Relaxed point defects in Ag6GeSO8 (I41/amd)

Each is one defect in a periodic cell, named by the atoms that it adds and removes. Nearby atoms may have rearranged, and its site needn't be the most stable one. Unless it was free, the lattice is the bulk crystal's, which may come from another functional.

One interstitial H atom (Ag24Ge4HO32S4, charge +1), loosely relaxed in r2SCAN:
65
Lattice="-6.981 -6.981 0 6.981 -6.981 0 3.4905 -3.4905 9.1498" pbc="T T T"
Ag -1.502 -10.42 0.037
Ag -1.473 -7 0.028
Ag 1.492 -7.018 0.007
Ag 5.469 -6.882 0.016
Ag -1.517 -3.56 0.047
Ag 1.523 -3.63 0.133
O 5.436 -8.689 1.195
O -1.465 -8.725 1.343
O 1.488 -8.731 1.286
O 1.425 -1.752 1.257
O 3.471 -11.038 1.426
O -3.52 -6.48 1.415
O 3.478 -6.416 1.523
O 3.497 -3.989 1.516
Ag -0.011 -12.21 1.957
Ag -0.034 -5.302 1.976
Ge 6.898 -8.71 2.201
Ge 0.031 -8.744 2.306
S -3.525 -5.273 2.276
S 3.476 -5.206 2.374
Ag -3.515 -8.68 2.572
Ag 3.489 -8.745 2.614
O 2.229 -12.25 3.107
O -2.33 -5.287 3.147
O -0.149 -3.236 3.146
O 6.927 -7.268 3.243
O 2.252 -5.19 3.208
O 4.68 -5.2 3.236
O 0.059 -10.227 3.276
O 0.027 -7.284 3.324
Ag 1.574 -3.099 4.388
Ag 1.701 -14.189 4.55
Ag 5.169 -10.228 4.548
Ag -1.686 -10.23 4.605
Ag 1.788 -10.226 4.579
Ag -1.709 -7.258 4.593
Ag 1.766 -7.269 4.602
Ag 5.233 -7.286 4.559
O -0.738 -5.171 5.707
O 3.505 -14.149 5.834
O -3.668 -10.011 5.775
O 3.521 -7.37 5.842
O 1.005 -12.23 5.895
O 3.491 -10.309 5.934
O -1.406 -12.13 6.162
H 2.879 -3.817 6.209
O 1.622 -5.105 6.252
Ag 0.043 -8.726 6.521
Ag 6.929 -8.688 6.497
S 0.225 -5.152 6.817
Ge 3.462 -15.546 6.909
S -0.094 -12.198 6.88
Ge 3.5 -8.807 6.89
Ag 3.44 -12.218 7.25
Ag 3.633 -5.57 7.464
O 0.076 -6.375 7.635
O -0.062 -13.427 7.705
O 0.035 -11 7.737
O 7.012 -10.926 7.653
O -2.007 -8.738 7.795
O 1.987 -15.615 7.867
O 2.021 -8.756 7.872
O 4.971 -8.78 7.886
Ag 5.013 -13.941 9.102
Ag -2.033 -10.468 9.126

One interstitial H atom (Ag24Ge4HO32S4, charge -1), loosely relaxed in r2SCAN:
65
Lattice="-6.981 -6.981 0 6.981 -6.981 0 3.4905 -3.4905 9.1498" pbc="T T T"
O 5.711 -8.742 1.113
O 1.383 -8.721 1.283
O -3.496 -6.197 1.273
O 3.492 -4.318 1.261
O 1.581 -1.748 1.269
O -1.593 -8.721 1.351
O 3.561 -10.773 1.566
H 4.852 -8.743 1.602
O 3.573 -6.711 1.608
Ag -0.007 -12.185 1.866
Ag 0.011 -5.274 1.857
S 3.497 -12.091 2.27
Ge -0.082 -8.73 2.292
S 3.491 -5.378 2.284
Ge 0.157 -1.747 2.305
Ag -3.51 -8.698 2.676
Ag 3.168 -8.732 2.907
O 2.264 -12.153 3.085
O 2.242 -5.308 3.075
O -2.297 -5.237 3.141
O 6.932 -7.223 3.199
O 4.658 -5.23 3.175
O -0.009 -3.259 3.2
O -0.065 -10.226 3.254
O -0.031 -7.24 3.263
Ag 1.715 -14.202 4.537
Ag 5.248 -10.21 4.535
Ag 5.193 -7.273 4.545
Ag 1.743 -3.229 4.545
Ag 1.605 -10.256 4.646
Ag -1.8 -10.19 4.559
Ag -1.742 -7.226 4.569
Ag 1.619 -7.209 4.676
O 3.496 -14.166 5.814
O 3.471 -10.251 5.786
O -3.512 -10.18 5.877
O 3.443 -7.262 5.874
O -1.25 -12.257 5.964
O 1.165 -12.248 6.018
O 1.235 -5.193 6.046
O 5.8 -12.167 6.072
Ag 6.937 -8.723 6.439
Ag -0.078 -8.729 6.492
Ge 3.458 -15.644 6.807
S -0.064 -12.223 6.847
Ge 3.473 -8.786 6.797
S 7.013 -12.203 6.915
Ag 3.462 -12.209 7.206
Ag 3.508 -5.234 7.211
O 1.928 -15.585 7.708
O -0.073 -13.399 7.739
O -0.086 -10.984 7.656
O 1.97 -8.861 7.746
O 0.039 -6.465 7.722
O 7.034 -11.03 7.815
O 4.959 -8.793 7.776
O -2.068 -8.665 7.831
Ag 1.98 -13.92 9.124
Ag 4.933 -13.929 9.132
Ag 1.982 -10.531 9.122
Ag 4.944 -10.489 9.124
Ag -2.034 -10.44 9.117
Ag 9.031 -10.295 9.083
Ag 2.051 -7.145 9.064
Ag 4.957 -7.038 9.118

One interstitial H atom (Ag24Ge4HO32S4, atomic moments summing to 0.8 μB), loosely relaxed in r2SCAN:
65
Lattice="-6.981 -6.981 0 6.981 -6.981 0 3.4905 -3.4905 9.1498" pbc="T T T"
Ag -1.5 -10.423 0.038
Ag -1.472 -6.999 0.025
Ag 1.49 -7.012 0.008
Ag 5.474 -6.88 0.013
Ag -1.516 -3.572 0.051
Ag 1.525 -3.634 0.138
O 5.43 -8.692 1.195
O 1.499 -8.728 1.294
O 1.437 -1.758 1.272
O 3.472 -11.04 1.43
O -1.471 -8.718 1.355
O -3.523 -6.479 1.413
O 3.481 -6.414 1.532
O 3.501 -3.991 1.52
Ag -0.01 -12.208 1.922
Ag -0.034 -5.304 1.953
Ge 6.897 -8.712 2.197
Ge 0.034 -8.743 2.305
S -3.526 -5.276 2.278
S 3.479 -5.203 2.381
Ag -3.509 -8.677 2.611
Ag 3.49 -8.746 2.627
O 2.232 -12.252 3.112
O -2.331 -5.293 3.147
O -0.161 -3.246 3.131
O 6.921 -7.261 3.228
O 2.257 -5.184 3.217
O 4.68 -5.196 3.245
O 0.062 -10.235 3.263
O 0.038 -7.275 3.314
Ag 1.572 -3.088 4.384
Ag 5.166 -10.225 4.544
Ag 1.696 -14.194 4.55
Ag -1.682 -10.218 4.605
Ag 1.789 -10.223 4.578
Ag -1.707 -7.261 4.593
Ag 1.771 -7.27 4.599
Ag 5.234 -7.283 4.558
O -0.742 -5.173 5.709
O 3.502 -14.133 5.843
O -3.659 -10.016 5.78
O 3.522 -7.361 5.85
O 1.006 -12.226 5.897
O 3.493 -10.315 5.939
O -1.403 -12.133 6.161
H 2.883 -3.817 6.217
O 1.614 -5.103 6.254
Ag 0.035 -8.725 6.499
Ag 6.936 -8.691 6.473
S 0.219 -5.154 6.819
Ge 3.461 -15.541 6.906
S -0.094 -12.2 6.881
Ge 3.5 -8.806 6.886
Ag 3.448 -12.222 7.269
Ag 3.63 -5.566 7.487
O 0.072 -6.375 7.637
O -0.061 -13.428 7.705
O 0.031 -11.005 7.743
O 7.002 -10.931 7.657
O 1.974 -15.621 7.848
O -2.002 -8.742 7.784
O 2.01 -8.759 7.854
O 4.978 -8.776 7.873
Ag 5.005 -13.946 9.106
Ag -2.04 -10.472 9.127
